Relaxed surfaces of InV3O8 (P21/m)

Miller indices refer to the conventional cell with roughly a = 5.0 Å, b = 8.4 Å, c = 7.7 Å, beta = 81.0°. A slab's termination, or an adsorbate's site, needn't be the most stable one. Unless it was free, the lattice is the bulk crystal's, which may come from another functional.

A (001) slab (4 In, 32 O and 12 V atoms), relaxed in r2SCAN:
48
Lattice="5.0461 0 0 0 8.3883 0 0 0 28.8395" pbc="T T F"
In 1.735 6.291 7.394
O 5.045 4.77 8.009
O 5.045 7.813 8.009
O 0.126 2.097 8.588
O 2.881 0.833 8.875
O 2.881 3.361 8.875
V 4.554 0.468 9.139
V 4.554 3.727 9.139
O 1.92 6.291 9.878
V 2.063 2.097 10.032
O 0.872 0.741 10.523
O 0.872 3.453 10.523
O 4.13 4.933 10.62
O 4.13 7.65 10.62
V 2.969 6.291 11.093
O 3.106 2.097 11.24
V 0.464 4.649 11.994
V 0.464 7.933 11.994
O 2.136 5.042 12.283
O 2.136 7.54 12.283
O 4.875 6.291 12.542
O 4.998 0.54 13.148
O 4.998 3.654 13.148
In 3.242 2.097 13.888
In 3.163 6.291 14.952
O 1.406 4.734 15.691
O 1.406 7.848 15.691
O 1.53 2.097 16.297
O 4.269 0.848 16.557
O 4.269 3.346 16.557
V 0.894 0.455 16.845
V 0.894 3.739 16.845
O 3.299 6.291 17.6
V 3.436 2.097 17.747
O 2.275 0.738 18.219
O 2.275 3.456 18.219
O 0.487 4.936 18.316
O 0.487 7.647 18.316
V 4.342 6.291 18.808
O 4.485 2.097 18.962
V 1.851 4.662 19.701
V 1.851 7.921 19.701
O 3.524 5.027 19.965
O 3.524 7.555 19.965
O 1.233 6.291 20.251
O 1.36 0.576 20.83
O 1.36 3.618 20.83
In 4.67 2.097 21.445

A (120) slab (8 In, 64 O and 24 V atoms), relaxed in r2SCAN with the first 42 atoms held:
96
Lattice="7.801 0 0 -1.7579 13.0048 0 0 0 27.8124" pbc="T T F"
O 1.647 9.222 11.579
O 5.719 4.641 11.773
V 5.434 9.088 11.806
O 5.74 12.839 11.983
V 1.488 2.235 12.102
V 6.753 6.226 12.076
O 5.275 1.989 12.196
In 3.107 12.567 12.212
O -0.768 8.047 12.32
O -0.99 10.369 12.287
O 2.526 3.422 12.411
In 2.936 5.848 12.395
V 6.313 3.176 12.505
V -0.71 12.19 12.531
O 0.303 5.577 12.624
O 2.082 0.77 12.835
V 0.609 9.328 12.801
O 4.396 9.194 13.028
O 0.111 2.494 13.445
O 1.038 10.937 13.589
O 5.719 6.259 13.69
O 1.203 8.359 14.122
O 5.884 3.682 14.224
O -0.99 12.124 14.367
O 2.526 5.425 14.784
O 6.598 0.843 14.978
V 6.313 5.291 15.011
O -1.182 9.042 15.188
V -0.169 2.429 15.281
V 0.609 11.443 15.307
In 3.986 8.77 15.417
O 4.396 11.196 15.401
O 0.111 4.25 15.525
O -0.111 6.571 15.492
In 3.815 2.051 15.6
O 1.647 12.63 15.616
V 0.169 8.392 15.736
V 5.434 12.383 15.71
O 1.182 1.779 15.829
V 1.488 5.53 16.006
O 1.203 9.978 16.04
O 5.275 5.397 16.233
O 5.88 0.741 7.006
O 4.504 11.094 7.678
O 6.489 6.481 7.803
In 4.025 1.936 7.93
V 4.62 12.879 8.309
O -0.813 9.641 8.377
O 0.771 12.929 8.418
O 1.275 7.067 8.458
O 0.614 4.286 8.615
O 4.651 8.464 8.575
O -0.024 1.293 8.749
V 0.075 6.004 8.672
In 1.649 9.513 8.821
V 5.487 10.153 8.759
O 5.991 3.241 9.065
O 4.14 5.875 9.087
V 5.261 6.967 9.216
O 6.118 11.965 9.234
V -0.279 2.92 9.348
O 5.245 0.164 9.458
V 1.47 0.08 9.609
O -0.75 6.31 10.206
O 1.874 1.684 10.421
O 4.893 10.095 10.503
O 5.023 7.508 11.003
O 0.335 12.143 10.965
O -0.128 2.989 11.14
O -0.751 11.629 16.672
O 6.587 2.476 16.847
O 1.899 7.11 16.81
O 2.029 4.524 17.31
O 5.048 12.934 17.391
O -0.129 8.308 17.607
V 7.21 1.534 18.203
O 3.435 1.45 18.355
V -0.6 11.698 18.465
O 0.804 2.654 18.578
V 1.661 7.652 18.596
O 2.782 8.744 18.725
O 0.931 11.377 18.748
In 5.273 5.105 18.992
O 0.903 0.321 19.064
V 1.435 4.465 19.053
V -0.954 8.614 19.141
O 2.271 6.154 19.238
O 6.308 10.332 19.198
O 6.151 1.689 19.395
O -0.066 4.977 19.435
O 5.647 7.552 19.354
V 2.302 1.739 19.503
In 2.897 12.682 19.882
O 0.433 8.137 20.009
O 2.418 3.524 20.135
O 2.8 0.873 20.806

A (101) slab (6 In, 48 O and 18 V atoms), relaxed in r2SCAN:
72
Lattice="8.5209 0 0 0 8.3883 0 0 0 28.59" pbc="T T F"
In 5.899 6.291 7.639
O 3.071 2.097 7.712
O 1.749 4.926 8.089
O 1.749 7.657 8.089
O 4.438 4.513 8.312
O 4.438 8.07 8.312
V 3.015 0.458 8.476
V 3.015 3.736 8.476
O 0.628 2.097 9.015
V 0.952 6.291 9.003
O 7.99 5.064 9.325
O 7.99 7.519 9.325
O 2.823 0.845 10.128
O 2.823 3.349 10.128
V 1.325 2.097 10.422
O 1.634 6.291 10.445
O 6.226 0.523 10.87
O 6.226 3.671 10.87
V 7.489 4.664 10.932
V 7.489 7.919 10.932
O 0.469 0.716 11.256
O 0.469 3.479 11.256
O 6.705 6.291 11.272
In 3.789 6.291 11.898
In 4.813 2.097 12.096
O 1.845 2.097 12.781
O 8.104 4.937 12.811
O 8.104 7.645 12.811
V 1.087 0.452 13.111
V 1.087 3.742 13.111
O 2.342 4.747 13.14
O 2.342 7.835 13.14
O 7.133 2.097 13.455
V 7.153 6.291 13.645
O 5.714 5.031 13.846
O 5.714 7.551 13.846
O 0.623 0.837 14.744
O 0.623 3.357 14.744
V 7.705 2.097 14.945
O 7.725 6.291 15.135
O 3.995 0.553 15.45
O 3.995 3.641 15.45
V 5.25 4.646 15.479
V 5.25 7.937 15.479
O 6.755 0.743 15.779
O 6.755 3.451 15.779
O 4.492 6.291 15.809
In 1.524 6.291 16.494
In 2.549 2.097 16.692
O 8.153 2.097 17.318
O 5.868 4.91 17.334
O 5.868 7.673 17.334
V 7.369 0.469 17.658
V 7.369 3.725 17.658
O 0.111 4.717 17.72
O 0.111 7.865 17.72
O 4.704 2.097 18.145
V 5.012 6.291 18.168
O 3.514 5.04 18.462
O 3.514 7.543 18.462
O 6.869 0.87 19.265
O 6.869 3.324 19.265
V 5.385 2.097 19.587
O 5.71 6.291 19.575
V 3.322 4.652 20.114
V 3.322 7.93 20.114
O 1.9 0.319 20.278
O 1.9 3.876 20.278
O 4.589 0.732 20.501
O 4.589 3.463 20.501
O 3.266 6.291 20.878
In 0.439 2.097 20.951

A (102) slab (8 In, 64 O and 24 V atoms), relaxed in r2SCAN:
96
Lattice="8.3883 0 0 0 11.631 0 0 0 26.7682" pbc="T T F"
O 4.93 8.433 7.148
O 7.653 8.433 7.148
O 2.097 7.084 7.319
O 5.062 11.014 7.424
O 7.52 11.014 7.424
O 2.097 9.85 7.55
V 6.291 9.538 7.677
V 0.46 7.437 8.001
V 3.734 7.437 8.001
O 0.538 1.628 8.093
O 3.656 1.628 8.093
In 6.291 4.406 8.251
O 4.482 6.053 8.42
O 8.1 6.053 8.42
V 4.67 0.502 8.654
V 7.913 0.502 8.654
O 6.291 1.37 8.673
In 2.097 3.32 8.723
V 2.097 9.759 9.115
O 6.291 9.455 9.272
O 0.847 8.278 9.443
O 3.347 8.278 9.443
O 0.722 10.888 9.557
O 3.472 10.888 9.557
O 4.933 0.689 10.628
O 7.649 0.689 10.628
O 5.036 3.307 10.633
O 7.547 3.307 10.633
O 2.097 1.864 10.821
V 6.291 1.881 11.006
In 6.291 8.083 11.411
O 0.532 5.5 11.458
O 3.662 5.5 11.458
O 2.097 10.216 11.504
V 0.452 11.044 11.487
V 3.742 11.044 11.487
V 4.651 4.348 11.981
V 7.932 4.348 11.981
O 6.291 5.186 11.994
O 4.751 9.907 12.011
O 7.832 9.907 12.011
In 2.097 7.309 12.058
V 2.097 1.889 12.424
O 6.291 1.947 12.602
O 0.841 0.495 12.799
O 3.353 0.495 12.799
O 0.739 3.086 12.824
O 3.455 3.086 12.824
O 4.933 4.492 13.945
O 7.649 4.492 13.945
O 5.035 7.082 13.969
O 7.547 7.082 13.969
O 2.097 5.631 14.166
V 6.291 5.689 14.344
In 6.291 0.269 14.71
O 2.097 2.392 14.774
V 0.457 3.23 14.787
V 3.738 3.23 14.787
O 0.557 9.302 14.757
O 3.638 9.302 14.757
O 4.726 2.077 15.311
O 7.856 2.077 15.311
V 4.646 8.165 15.281
V 7.936 8.165 15.281
O 6.291 8.992 15.264
In 2.097 11.126 15.357
V 2.097 5.697 15.762
O 6.291 5.714 15.947
O 0.842 4.271 16.135
O 3.352 4.271 16.135
O 0.739 6.889 16.14
O 3.455 6.889 16.14
O 4.916 8.321 17.211
O 7.666 8.321 17.211
O 5.041 10.931 17.325
O 7.541 10.931 17.325
O 2.097 9.754 17.496
V 6.291 9.45 17.653
In 6.291 4.257 18.045
O 2.097 6.208 18.095
V 0.475 7.076 18.114
V 3.719 7.076 18.114
O 0.288 1.525 18.349
O 3.906 1.525 18.349
In 2.097 3.171 18.517
O 4.732 5.949 18.676
O 7.85 5.949 18.676
V 4.654 0.141 18.767
V 7.929 0.141 18.767
V 2.097 9.671 19.091
O 6.291 9.359 19.218
O 0.868 8.195 19.344
O 3.326 8.195 19.344
O 6.291 0.494 19.449
O 0.735 10.776 19.621
O 3.459 10.776 19.621

A (111) slab (6 In, 48 O and 18 V atoms), relaxed in r2SCAN with the first 24 atoms held:
72
Lattice="8.5209 0 0 2.1836 9.5425 0 0 0 26.0287" pbc="T T F"
O 0.779 3.327 11.279
O 8.86 8.041 11.384
V 3.259 4.951 11.723
O 2.812 1.625 11.785
In 5.935 7.79 11.846
V 7.446 0.1 11.87
O 1.75 6.124 12.064
O 4.515 5.817 12.228
O 6.19 0.996 12.32
V 1.381 2.622 12.578
O 0.433 1.026 12.667
O 2.812 3.831 12.981
O 7.892 5.712 13.048
O 10.271 8.517 13.361
V 9.324 6.92 13.45
O 4.515 8.547 13.708
O 6.19 3.725 13.801
O 8.954 3.418 13.965
In 4.77 1.752 14.182
O 7.892 7.917 14.244
V 3.259 9.442 14.159
V 7.446 4.591 14.305
O 1.844 1.501 14.645
O 9.926 6.216 14.75
O 2.126 1.202 6.468
O 4.605 5.184 7.454
V 2.046 2.086 7.778
O 9.22 3.17 7.83
O 6.593 7.215 7.761
In 7.964 9.143 7.985
V 5.128 6.655 8.248
O 3.616 2.821 8.302
O 4.046 8.05 8.37
O 6.326 3.333 8.935
V 4.823 4.073 8.957
O 10.092 7.869 9.092
O 1.869 1.063 9.298
In 8.249 3.795 9.477
V 3.025 8.974 9.569
O 5.32 5.757 9.713
O 8.34 5.808 9.824
O 4.587 0.706 9.949
O 2.517 5.532 9.989
V 3.459 1.836 10.141
O 7.983 0.583 10.238
V 9.718 6.655 10.309
O 4.07 3.628 10.628
O 3.503 8.361 10.958
O 7.201 1.181 15.07
O 6.634 5.915 15.401
V 0.986 2.887 15.719
O 2.721 8.96 15.791
V 7.245 7.706 15.887
O 8.188 4.011 16.04
O 6.118 8.837 16.08
O 2.364 3.734 16.205
O 5.385 3.786 16.316
V 7.68 0.569 16.46
In 2.455 5.747 16.552
O 8.835 8.48 16.731
O 0.613 1.674 16.937
V 5.881 5.47 17.072
O 4.378 6.209 17.093
O 6.659 1.493 17.659
O 7.089 6.722 17.726
V 5.576 2.887 17.781
In 2.741 0.4 18.044
O 1.484 6.373 18.199
O 4.112 2.327 18.267
V 8.658 7.457 18.251
O 6.099 4.359 18.575
O 8.579 8.341 19.56

A (131) slab (10 In, 80 O and 30 V atoms), relaxed in r2SCAN with the first 46 atoms held:
120
Lattice="8.5209 0 0 -1.9701 16.0193 0 0 0 26.2625" pbc="T T F"
V 2.986 9.654 11.009
V 3.292 12.802 10.999
In 4.77 0.935 11.445
O 2.812 3.336 11.442
O 1.844 0.487 11.72
O 3.934 11.082 11.729
O -1.341 14.166 11.686
O 4.515 5.433 11.781
O 1.75 5.781 11.792
O 3.589 8.395 11.783
O 2.036 13.353 11.836
O 6.698 10.934 12.044
O 0.433 2.487 12.088
O 6.19 2.835 12.099
O 5.146 15.893 12.098
O 0.339 7.781 12.16
O 1.555 10.122 12.194
O 4.8 13.206 12.152
O 7.892 4.932 12.438
In 5.935 7.333 12.436
V 5.442 11.485 12.882
V 5.748 14.633 12.872
V 7.446 3.334 12.969
V 1.075 1.059 13.293
V 0.803 5.779 13.391
V 1.109 8.926 13.381
In 0.616 13.079 13.827
O -1.341 15.48 13.824
O 1.75 7.206 14.111
O 4.996 10.29 14.068
O 6.211 12.63 14.103
O 2.331 1.557 14.163
O 8.088 1.905 14.174
O 1.405 4.519 14.165
O -0.148 9.477 14.218
O 4.515 7.059 14.426
O 6.677 3.906 14.542
O 2.617 9.33 14.534
O 2.962 12.017 14.48
O 4.8 14.631 14.47
O 2.036 14.979 14.481
O -0.629 6.246 14.576
O 5.708 1.057 14.821
In 3.751 3.457 14.818
V 3.259 7.61 15.264
V 3.564 10.758 15.254
O 4.269 10.153 6.935
O 1.678 7.226 7.245
O 4.721 2.745 7.29
O 2.693 4.708 7.251
O 4.893 15.237 7.338
O 7.923 1.758 7.456
O 1.661 10.821 7.469
In 7.059 3.858 7.644
O 4.367 7.26 7.641
O 3.579 12.743 7.639
V 2.837 6.372 7.871
V 4.871 8.955 7.988
In 2.021 15.934 8.017
V 3.093 11.15 8.09
O 6.15 12.707 8.12
V 3.54 3.411 8.18
O 6.465 9.1 8.186
V 4.995 13.792 8.346
V 7.452 0.566 8.507
O 2.682 2.175 9.058
In -0.332 10.749 9.214
O 6.059 1.057 9.252
O 3.979 9.662 9.348
O 4.249 4.358 9.426
O 6.103 14.97 9.408
O 2.547 6.301 9.64
O 0.35 14.883 9.625
O 0.392 1.087 9.773
O 0.615 3.752 9.752
O -0.197 6.773 9.771
O 2.53 11.641 9.794
O 3.807 13.942 9.813
O 1.596 8.823 10.046
V 1.288 2.498 10.441
V -0.923 15.357 10.489
V 1.067 7.214 10.597
V 3.255 4.923 10.94
V 3.296 15.489 15.322
V 5.484 13.198 15.665
V 7.233 1.894 15.822
V 7.474 5.054 15.774
O 4.955 11.588 16.217
O 2.744 6.47 16.449
O 7.906 0.64 16.511
O -0.392 3.306 16.49
O 4.021 8.771 16.468
O 6.747 13.639 16.492
O 6.201 5.529 16.638
O 4.003 14.111 16.622
O 4.271 0.035 16.836
O 0.448 5.441 16.854
O 2.572 10.749 16.914
O 2.462 3.335 17.01
In 6.883 9.663 17.049
O 5.839 2.218 17.204
V 1.068 3.827 17.755
V 1.556 6.62 17.917
V 4.981 0.981 18.082
O 0.401 7.705 18.142
O 0.086 11.312 18.076
In 4.53 4.478 18.245
V 3.457 9.262 18.172
V 1.679 11.457 18.275
V 3.714 14.04 18.391
In 1.462 0.534 18.619
O 2.972 7.668 18.623
O 2.184 13.151 18.622
O 0.598 2.635 18.807
O 4.89 9.591 18.793
O 1.658 5.175 18.924
O 3.8 1.647 18.973
O 4.873 13.186 19.018
O 3.858 15.703 19.011
O 2.281 10.259 19.327

A (010) slab (4 In, 32 O and 12 V atoms), relaxed in r2SCAN:
48
Lattice="5.0461 0 0 1.3588 7.6818 0 0 0 32.426" pbc="T T F"
O 4.882 2.925 7.412
V 5.317 1.874 8.517
O 4.288 0.4 8.575
O 2.006 1.657 8.609
In 2.907 4.505 9.618
V 2.996 0.624 9.797
O 3.521 6.95 9.862
O 4.835 2.506 10.087
O 2.128 1.825 11.121
O 4.192 0.341 11.268
O 1.368 5.368 11.313
V 0.514 1.662 11.661
V 5.923 6.475 12.376
O 0.904 0.134 12.767
O 5.213 2.776 12.772
O 4.263 6.163 12.765
O 1.512 5.831 13.998
V 3.442 7.267 14.096
O 3.147 0.772 14.158
In 3.321 3.446 14.22
O 4.256 5.999 15.268
O 0.906 0.002 15.475
V 5.94 6.288 15.66
O 4.975 2.595 15.843
O 1.43 5.087 16.583
V 0.465 1.393 16.766
O 5.499 7.679 16.951
O 2.149 1.683 17.158
In 3.084 4.236 18.206
V 2.963 0.415 18.33
O 3.258 6.91 18.268
O 4.893 1.851 18.428
O 2.142 1.518 19.661
O 1.192 4.906 19.654
O 5.501 7.547 19.659
V 0.482 1.207 20.05
V 5.891 6.02 20.765
O 5.037 2.314 21.113
O 2.213 7.34 21.158
O 4.276 5.857 21.305
O 1.57 5.175 22.339
O 2.884 0.732 22.564
V 3.409 7.058 22.629
In 3.498 3.176 22.808
O 4.399 6.025 23.817
V 1.088 5.808 23.909
O 2.117 7.282 23.851
O 1.523 4.757 25.014

A (130) slab (10 In, 80 O and 30 V atoms), relaxed in r2SCAN with the first 48 atoms held:
120
Lattice="7.801 0 0 -2.6369 17.1049 0 0 0 28.1623" pbc="T T F"
O 2.082 0.056 11.803
V 6.313 2.481 11.931
O 2.526 2.741 11.885
O 0.159 14.232 12.012
V 6.753 5.558 12.081
O 0.324 11.6 12.053
O 1.647 8.594 12.154
In 2.936 5.127 12.323
V 5.434 8.42 12.352
O 0.303 4.817 12.497
O 0.111 1.635 12.726
O -0.768 7.301 12.661
O -1.869 15.253 12.999
O -0.99 9.587 13.064
O 5.74 12.071 13.228
V 0.609 8.469 13.374
In 3.107 11.761 13.402
O 4.396 8.294 13.572
V -0.71 11.331 13.645
O 5.884 2.656 13.713
O 5.719 5.288 13.672
O 3.517 14.147 13.841
V -0.27 14.407 13.795
O 3.961 16.832 13.922
O 0.324 12.831 14.24
O 0.768 15.515 14.321
O 1.038 9.902 14.449
V 4.555 15.255 14.367
V -0.169 1.227 14.517
O 1.203 7.27 14.49
O 2.526 4.263 14.59
In 3.815 0.797 14.76
V 6.313 4.089 14.788
O 1.182 0.487 14.934
O 0.111 2.97 15.098
O -1.647 14.41 15.163
O -0.99 10.922 15.436
O -0.111 5.257 15.501
O -1.182 7.741 15.665
V 1.488 4.138 15.811
In 3.986 7.431 15.839
O 5.275 3.964 16.009
O 6.598 0.958 16.109
V 0.169 7 16.082
V 0.609 10.077 16.232
O 4.126 15.431 16.15
O 4.396 9.817 16.278
O 4.84 12.501 16.359
O 2.869 0.446 7.352
In 3.519 2.904 7.843
O 0.234 6.635 7.821
O 0.131 0.928 7.952
O -0.247 3.883 8.163
V 1.761 0.299 8.518
O 5.421 5.973 8.465
O 5.566 2.091 8.633
O -1.352 9.568 8.616
V 7.167 2.277 8.75
V -0.662 5.599 8.653
O 4.155 11.289 8.788
O 3.951 14.033 8.847
O 4.075 8.532 9.135
In 1.393 8.433 9.328
V 5.278 10.183 9.512
O -0.737 16.003 9.491
O 2.156 1.603 9.598
O 2.859 6.257 9.615
V 4.344 6.924 9.557
O 0.7 12.985 9.742
V 4.457 12.837 9.825
O -0.369 5.944 10.294
O -1.721 11.627 10.274
In 2.201 14.998 10.315
O -0.174 2.293 10.463
O -1.901 13.945 10.61
V -0.333 12.777 10.943
O 4.774 16.365 10.872
O 3.392 12.849 11.089
O 5.023 6.947 11.211
V -1.663 15.631 11.188
O 4.864 9.592 11.272
V 1.506 1.603 11.402
O 5.781 4.104 11.41
O 5.25 1.421 11.473
O 1.672 11.137 16.69
O 1.141 8.454 16.753
V 5.416 10.955 16.761
O 2.058 2.966 16.891
O 1.899 5.61 16.952
V -1.853 14.032 16.974
O 0.893 16.814 17.073
V 4.618 16.885 17.22
O -0.489 13.298 17.291
O -1.615 15.717 17.552
O -0.705 10.265 17.699
In 2.084 14.665 17.848
O 0.842 0.931 17.889
O -0.51 6.614 17.868
V -0.172 16.826 18.337
O 3.585 16.678 18.42
O 4.063 6.301 18.547
V 2.578 5.634 18.605
O 4.766 10.955 18.564
V 1.644 2.375 18.651
O 5.022 13.66 18.671
In 5.529 4.124 18.835
O 2.847 4.026 19.027
O 0.334 15.63 19.315
O 2.767 1.269 19.375
V -0.245 10.281 19.413
O 0.473 2.99 19.546
V -0.217 6.959 19.509
O 1.356 10.467 19.529
V 5.161 12.258 19.644
O 1.501 6.584 19.698
O -0.632 8.675 19.999
O -1.01 11.63 20.21
O 6.688 5.923 20.342
In 3.403 9.654 20.32
O 4.053 12.112 20.811

A (110) slab (6 In, 48 O and 18 V atoms), relaxed in r2SCAN with the first 24 atoms held:
72
Lattice="7.801 0 0 -0.879 9.7496 0 0 0 26.591" pbc="T T F"
V 1.488 0.277 11.588
O -0.768 8.659 11.555
O 5.275 0.225 11.847
O 1.917 2.055 11.803
V 6.753 6.859 11.923
O -0.111 3.433 12.148
O 5.719 5.262 12.158
In 2.936 6.607 12.349
O 0.303 6.426 12.655
O 2.526 4.321 13.162
O 1.203 9.546 13.154
V 1.488 3.098 13.26
V 6.313 4.119 13.331
O 5.275 2.896 13.429
O 5.719 7.421 13.437
O 7.498 0.791 13.937
In 4.865 0.61 14.242
O 2.082 1.955 14.433
O 0.111 3.784 14.443
V 1.048 0.358 14.668
O 2.526 6.992 14.744
O 5.884 5.162 14.788
V 6.313 6.94 15.003
O -0.111 8.308 15.036
O 2.063 2.133 6.459
O 7.233 1.297 6.89
V 0.794 2.498 7.331
O 0.639 4.258 7.455
O 5.004 8.175 7.583
O 6.784 6.19 7.765
V 5.886 9.679 7.893
In 1.926 9.047 8.135
O 1.544 6.672 8.543
O -0.583 9.089 8.615
V 0.4 5.557 8.713
V 5.529 6.842 8.807
O 4.412 5.686 8.889
O 1.217 2.181 8.973
O 5.784 0.564 9.196
O 6.541 3.286 9.672
In 3.823 3.571 10.044
O 1.072 4.467 10.033
O 6.955 6.353 10.132
O 4.991 7.895 10.29
V 0.13 2.952 10.376
O 1.649 9.48 10.484
V 5.471 9.538 10.746
O -0.1 1.112 10.859
O 0.1 6.105 15.732
V 1.451 7.429 15.845
O 5.273 7.486 16.107
V -0.13 4.265 16.215
O 1.932 9.071 16.301
O 0.846 0.864 16.459
In 3.978 3.647 16.547
O 6.729 2.75 16.558
O 1.26 3.932 16.919
O 2.018 6.653 17.395
O 6.584 5.037 17.618
O 3.389 1.531 17.702
V 2.272 0.375 17.784
V 7.401 1.66 17.878
O 6.257 0.546 18.048
O -0.296 7.878 17.976
In 4.996 7.92 18.456
V 1.036 7.288 18.698
O 1.017 1.027 18.826
O 1.918 8.792 19.008
O 7.162 2.959 19.136
V 7.007 4.719 19.26
O 0.568 5.92 19.701
O 5.738 5.084 20.132
